Relaxed structures: Pnma NiSi(011) on Fdd2 Ba3P4(010)

3 cells of NiSi(011) on 2 of Ba3P4(010), with [01-1] along [001]; the film is strained by −3.3% and −4.7% in the plane and +4.1% along its normal. The learned potential PET-MAD placed the film on the substrate, for up to three pairs of terminations. DFT then relaxed up to 6 Å on each side of the interface, with the rest of the substrate held and the rest of the film rigid, and the same atoms of each slab alone.

The interface (30 Ba, 60 Ni, 40 P and 60 Si atoms), relaxed in r2SCAN+rVV10:
190
Lattice="6.1838 0 0 0 14.8237 0 0 0 50.4" pbc="T T F"
Ba 1.754 3.88 6.842
Ba 4.846 11.292 6.842
P 4.825 5.068 6.91
P 1.734 12.479 6.91
P 3.07 1.131 8.186
P 6.146 6.246 8.241
P 6.162 8.542 8.186
P 3.054 13.658 8.241
Ba 3.134 7.273 8.472
Ba 0.042 14.685 8.472
P 1.713 2.287 9.585
P 4.805 9.699 9.585
Ba 4.762 3.569 9.785
Ba 1.67 10.981 9.785
Ba 0.053 7.348 11.338
Ba 3.145 14.76 11.338
P 3.228 5.961 11.443
P 0.136 13.373 11.443
Ba 1.549 3.706 12.849
P 4.6 4.859 12.792
Ba 4.641 11.118 12.849
P 1.508 12.271 12.792
P 4.6 2.552 12.905
P 1.508 9.964 12.905
P 3.222 1.435 14.242
P 0.13 8.847 14.242
Ba 0.053 0.078 14.326
Ba 3.145 7.49 14.326
Ba 4.691 3.784 15.925
Ba 1.599 11.195 15.925
P 1.676 5.141 16.01
P 4.768 12.553 16.01
P 3.054 6.258 17.347
P 6.146 13.67 17.347
Ba 3.095 0 17.403
Ba 0.003 7.412 17.403
P 6.146 1.154 17.459
P 3.054 8.565 17.459
P 4.768 2.271 18.796
P 1.676 9.683 18.796
Ba 1.599 3.628 18.88
Ba 4.691 11.04 18.88
Ba 3.145 7.334 20.48
Ba 0.053 14.746 20.48
P 0.13 5.977 20.564
P 3.222 13.389 20.564
P 1.508 4.859 21.901
P 4.6 12.271 21.901
P 1.508 2.552 22.014
Ba 4.641 3.706 21.957
P 4.6 9.964 22.014
Ba 1.549 11.118 21.957
P 0.122 1.407 23.315
Ba 0.078 7.533 23.337
P 3.21 8.896 23.38
Ba 3.124 0.062 23.582
Ba 1.617 3.752 24.897
P 4.81 5.155 24.926
Ba 4.707 11.251 25.104
P 1.669 12.539 25.419
P 0.11 6.175 26.227
Ba 3.141 7.335 26.408
P 6.138 8.372 26.465
P 3.114 1.117 26.671
P 2.995 13.661 26.792
Ba 6.145 14.632 27.474
P 1.711 2.517 27.682
Ba 4.739 3.946 27.867
Ba 1.841 10.457 27.973
P 5.071 8.943 28.393
Si 4.975 6.956 29.616
Si 2.028 7.681 29.71
Si 5.043 11.896 29.81
Si 1.959 2.67 29.902
Si 2.098 12.914 29.923
Si 5.118 1.786 30.031
Ni 0.064 8.673 30.488
Ni 3.192 6.035 30.663
Ni 0.127 13.577 30.724
Ni 0.079 3.599 30.802
Ni 0.638 6.171 30.817
Ni 3.186 11.076 30.798
Ni 3.2 1.054 30.855
Ni 0.704 11.178 30.982
Ni 3.77 3.494 31.051
Ni 3.789 8.49 31.054
Ni 3.865 13.447 31.139
Ni 0.751 1.202 31.167
Si 1.885 9.437 31.713
Si 1.897 4.538 31.76
Si 5.013 5.221 31.778
Si 5.04 10.187 31.815
Si 1.952 14.342 31.943
Si 5.072 0.271 31.964
Si 0.239 7.659 32.581
Si 3.371 6.98 32.715
Si 3.397 2.04 32.832
Si 0.292 2.739 32.833
Si 3.396 11.927 32.833
Si 0.281 12.599 32.761
Ni 1.512 6.065 33.612
Ni 4.632 8.623 33.622
Ni 1.533 10.956 33.627
Ni 1.539 1.094 33.682
Ni 4.628 3.709 33.651
Ni 4.639 13.563 33.684
Ni 2.098 3.606 33.949
Ni 5.173 6.17 33.931
Ni 2.052 8.511 33.875
Ni 5.194 11.075 33.992
Ni 2.092 13.436 34.037
Ni 5.195 1.212 34.062
Si 3.322 5.258 34.839
Si 0.234 9.411 34.847
Si 3.319 10.134 34.842
Si 3.323 0.281 34.88
Si 0.24 4.528 34.855
Si 0.241 14.368 34.885
Si 1.617 2.039 35.731
Si 4.711 2.746 35.73
Si 1.617 6.98 35.731
Si 4.711 7.687 35.73
Si 1.617 11.921 35.731
Si 4.711 12.629 35.73
Ni 5.957 1.1 36.601
Ni 2.869 3.681 36.598
Ni 5.957 6.041 36.601
Ni 2.869 8.623 36.598
Ni 5.957 10.982 36.601
Ni 2.869 13.564 36.598
Ni 3.436 1.217 36.959
Ni 0.341 3.574 36.963
Ni 3.436 6.158 36.959
Ni 0.341 8.515 36.963
Ni 3.436 11.099 36.959
Ni 0.341 13.456 36.963
Si 1.593 0.277 37.828
Si 4.681 4.512 37.83
Si 1.593 5.218 37.828
Si 4.681 9.453 37.83
Si 1.593 10.159 37.828
Si 4.681 14.394 37.83
Si 5.976 2.029 38.68
Si 2.882 2.762 38.679
Si 5.976 6.97 38.68
Si 2.882 7.703 38.679
Si 5.976 11.911 38.68
Si 2.882 12.644 38.679
Ni 4.111 1.093 39.549
Ni 4.111 6.034 39.549
Ni 4.111 10.976 39.549
Ni 1.02 3.696 39.551
Ni 1.02 8.638 39.551
Ni 1.02 13.579 39.551
Ni 1.58 1.23 39.907
Ni 4.67 3.557 39.908
Ni 1.58 6.171 39.907
Ni 4.67 8.498 39.908
Ni 1.58 11.112 39.907
Ni 4.67 13.44 39.908
Si 5.913 0.284 40.802
Si 2.824 4.506 40.808
Si 5.913 5.226 40.802
Si 2.824 9.448 40.808
Si 5.913 10.167 40.802
Si 2.824 14.389 40.808
Si 4.112 2.025 41.677
Si 1.021 2.767 41.678
Si 4.112 6.966 41.677
Si 1.021 7.708 41.678
Si 4.112 11.907 41.677
Si 1.021 12.65 41.678
Ni 2.229 1.06 42.492
Ni 5.321 3.733 42.489
Ni 2.229 6.001 42.492
Ni 5.321 8.674 42.489
Ni 2.229 10.942 42.492
Ni 5.321 13.616 42.489
Ni 5.94 1.232 42.844
Ni 5.94 6.173 42.844
Ni 5.94 11.114 42.844
Ni 2.846 3.558 42.852
Ni 2.846 8.499 42.852
Ni 2.846 13.441 42.852
Si 4.041 0.372 43.617
Si 0.948 4.424 43.619
Si 4.041 5.313 43.617
Si 0.948 9.365 43.619
Si 4.041 10.254 43.617
Si 0.948 14.306 43.619

The strained slab of Pnma NiSi(011) alone (60 Ni and 60 Si atoms), relaxed in r2SCAN+rVV10:
120
Lattice="6.1838 0 0 0 14.8237 0 0 0 26.88" pbc="T T F"
Si 4.96 1.959 6.553
Si 1.868 2.857 6.553
Si 4.96 6.9 6.553
Si 1.868 7.798 6.553
Si 4.96 11.841 6.553
Si 1.868 12.74 6.553
Ni 3.064 1.127 7.389
Ni 6.156 3.689 7.389
Ni 3.064 6.068 7.389
Ni 6.156 8.63 7.389
Ni 3.064 11.009 7.389
Ni 6.156 13.571 7.389
Ni 0.593 1.258 7.69
Ni 3.685 3.558 7.69
Ni 0.593 6.199 7.69
Ni 3.685 8.499 7.69
Ni 0.593 11.14 7.69
Ni 3.685 13.44 7.69
Si 4.905 0.305 8.508
Si 1.813 4.511 8.509
Si 4.905 5.246 8.508
Si 1.813 9.452 8.509
Si 4.905 10.187 8.508
Si 1.813 14.393 8.509
Si 3.231 2.074 9.413
Si 0.14 2.742 9.413
Si 3.231 7.015 9.413
Si 0.14 7.683 9.413
Si 3.231 11.956 9.413
Si 0.14 12.624 9.413
Ni 1.392 1.11 10.306
Ni 4.484 3.705 10.306
Ni 1.392 6.052 10.306
Ni 4.484 8.646 10.306
Ni 1.392 10.993 10.306
Ni 4.484 13.588 10.306
Ni 5.031 1.229 10.653
Ni 1.938 3.587 10.654
Ni 5.031 6.17 10.653
Ni 1.938 8.528 10.654
Ni 5.031 11.111 10.653
Ni 1.938 13.47 10.654
Si 3.173 0.302 11.521
Si 0.081 4.514 11.522
Si 3.173 5.243 11.521
Si 0.081 9.456 11.522
Si 3.173 10.184 11.521
Si 0.081 14.397 11.522
Si 1.435 2.054 12.391
Si 4.529 2.762 12.39
Si 1.435 6.995 12.391
Si 4.529 7.703 12.39
Si 1.435 11.937 12.391
Si 4.529 12.644 12.39
Ni 5.774 1.115 13.261
Ni 2.686 3.697 13.258
Ni 5.774 6.057 13.261
Ni 2.686 8.638 13.258
Ni 5.774 10.998 13.261
Ni 2.686 13.58 13.258
Ni 3.253 1.232 13.619
Ni 0.158 3.589 13.623
Ni 3.253 6.173 13.619
Ni 0.158 8.531 13.623
Ni 3.253 11.115 13.619
Ni 0.158 13.472 13.623
Si 1.411 0.292 14.488
Si 4.499 4.528 14.491
Si 1.411 5.234 14.488
Si 4.499 9.469 14.491
Si 1.411 10.175 14.488
Si 4.499 14.41 14.491
Si 5.793 2.045 15.341
Si 2.7 2.778 15.339
Si 5.793 6.986 15.341
Si 2.7 7.719 15.339
Si 5.793 11.927 15.341
Si 2.7 12.66 15.339
Ni 3.928 1.109 16.209
Ni 0.838 3.712 16.211
Ni 3.928 6.05 16.209
Ni 0.838 8.653 16.211
Ni 3.928 10.991 16.209
Ni 0.838 13.595 16.211
Ni 1.397 1.246 16.567
Ni 4.488 3.573 16.568
Ni 1.397 6.187 16.567
Ni 4.488 8.514 16.568
Ni 1.397 11.128 16.567
Ni 4.488 13.455 16.568
Si 5.731 0.3 17.462
Si 2.641 4.522 17.468
Si 5.731 5.241 17.462
Si 2.641 9.463 17.468
Si 5.731 10.182 17.462
Si 2.641 14.405 17.468
Si 3.93 2.04 18.338
Si 0.839 2.783 18.338
Si 3.93 6.982 18.338
Si 0.839 7.724 18.338
Si 3.93 11.923 18.338
Si 0.839 12.665 18.338
Ni 5.139 3.749 19.15
Ni 5.139 8.69 19.15
Ni 5.139 13.631 19.15
Ni 2.046 1.075 19.152
Ni 2.046 6.017 19.152
Ni 2.046 10.958 19.152
Ni 5.758 1.248 19.504
Ni 2.664 3.574 19.512
Ni 5.758 6.189 19.504
Ni 2.664 8.515 19.512
Ni 5.758 11.13 19.504
Ni 2.664 13.456 19.512
Si 3.859 0.387 20.278
Si 0.765 4.439 20.279
Si 3.859 5.328 20.278
Si 0.765 9.381 20.279
Si 3.859 10.27 20.278
Si 0.765 14.322 20.279
